Relaxed structures: Ru(0001) on HfC(001) (rock salt structure)

The metal film is strained to fit the substrate, and the learned potential PET-MAD placed it. DFT then relaxed the substrate's upper half and the film's two nearest planes, with the rest of the film rigid.

The substrate's slab alone (32 C and 32 Hf atoms), relaxed in r2SCAN+rVV10:
64
Lattice="3.2741 3.2741 0 -13.0963 13.0963 0 0 0 26.7204" pbc="T T F"
C -1.637 1.637 5.5
C 1.637 1.637 5.5
C -1.637 4.911 5.5
C -8.185 8.185 5.5
C -4.911 8.185 5.5
C -1.637 8.185 5.5
C -11.459 11.459 5.5
C -8.185 11.459 5.5
Hf 0 0 5.581
Hf -3.274 3.274 5.581
Hf 0 3.274 5.581
Hf -6.548 6.548 5.581
Hf -3.274 6.548 5.581
Hf -9.822 9.822 5.581
Hf -6.548 9.822 5.581
Hf -9.822 13.097 5.581
C 0 0 7.819
Hf -1.637 1.637 7.819
Hf 1.637 1.637 7.819
C -3.274 3.274 7.819
C 0 3.274 7.819
Hf -4.911 4.911 7.819
Hf -1.637 4.911 7.819
C -6.548 6.548 7.819
C -3.274 6.548 7.819
Hf -8.185 8.185 7.819
Hf -4.911 8.185 7.819
C -9.822 9.822 7.819
C -6.548 9.822 7.819
Hf -11.459 11.459 7.819
Hf -8.185 11.459 7.819
C -9.822 13.096 7.819
Hf 0 0 10.103
C -1.637 1.637 10.131
C 1.637 1.637 10.131
Hf -3.274 3.274 10.103
Hf 0 3.274 10.103
C -4.911 4.911 10.131
C -1.637 4.911 10.131
Hf -6.548 6.548 10.103
Hf -3.274 6.548 10.103
C -8.185 8.185 10.131
C -4.911 8.185 10.131
Hf -9.822 9.822 10.103
Hf -6.548 9.822 10.103
C -11.459 11.459 10.131
C -8.185 11.459 10.131
Hf -9.822 13.096 10.103
C 0 0 12.433
Hf -1.637 1.637 12.355
Hf 1.637 1.637 12.355
C -3.274 3.274 12.433
C 0 3.274 12.433
Hf -4.911 4.911 12.355
Hf -1.637 4.911 12.355
C -6.549 6.548 12.433
C -3.274 6.548 12.433
Hf -8.185 8.185 12.355
Hf -4.911 8.185 12.355
C -9.823 9.822 12.433
C -6.548 9.822 12.433
Hf -11.459 11.459 12.355
Hf -8.185 11.459 12.355
C -9.823 13.096 12.433

The strained film alone (56 Ru atoms), relaxed in r2SCAN+rVV10:
56
Lattice="3.2741 3.2741 0 -13.0963 13.0963 0 0 0 26.7204" pbc="T T F"
Ru 0.109 2.093 14.667
Ru 2.681 2.795 14.667
Ru -1.762 3.964 14.667
Ru 0.81 4.666 14.667
Ru -3.633 5.835 14.667
Ru -1.061 6.537 14.667
Ru -5.504 7.706 14.667
Ru -2.932 8.407 14.667
Ru -7.375 9.577 14.667
Ru -4.803 10.278 14.667
Ru -9.246 11.448 14.667
Ru -6.673 12.149 14.667
Ru -11.117 13.319 14.667
Ru -8.544 14.02 14.667
Ru -0.978 1.006 16.744
Ru 1.594 1.707 16.744
Ru -2.849 2.877 16.744
Ru -0.277 3.578 16.744
Ru -4.72 4.748 16.744
Ru -2.148 5.449 16.744
Ru -6.591 6.618 16.744
Ru -4.019 7.32 16.744
Ru -8.462 8.489 16.744
Ru -5.889 9.191 16.744
Ru -10.333 10.36 16.744
Ru -7.76 11.062 16.744
Ru -12.204 12.231 16.744
Ru -9.631 12.933 16.744
Ru 0.112 2.097 18.881
Ru 2.685 2.798 18.881
Ru -1.759 3.967 18.881
Ru 0.814 4.669 18.881
Ru -3.63 5.838 18.881
Ru -1.057 6.54 18.881
Ru -5.501 7.709 18.881
Ru -2.928 8.411 18.881
Ru -7.371 9.58 18.881
Ru -4.799 10.282 18.881
Ru -9.242 11.451 18.881
Ru -6.67 12.153 18.881
Ru -11.113 13.322 18.881
Ru -8.541 14.024 18.881
Ru -0.979 1.005 21.009
Ru 1.593 1.707 21.009
Ru -2.85 2.876 21.009
Ru -0.278 3.578 21.009
Ru -4.721 4.747 21.009
Ru -2.149 5.448 21.009
Ru -6.592 6.618 21.009
Ru -4.019 7.319 21.009
Ru -8.463 8.489 21.009
Ru -5.89 9.19 21.009
Ru -10.334 10.36 21.009
Ru -7.761 11.061 21.009
Ru -12.205 12.231 21.009
Ru -9.632 12.932 21.009
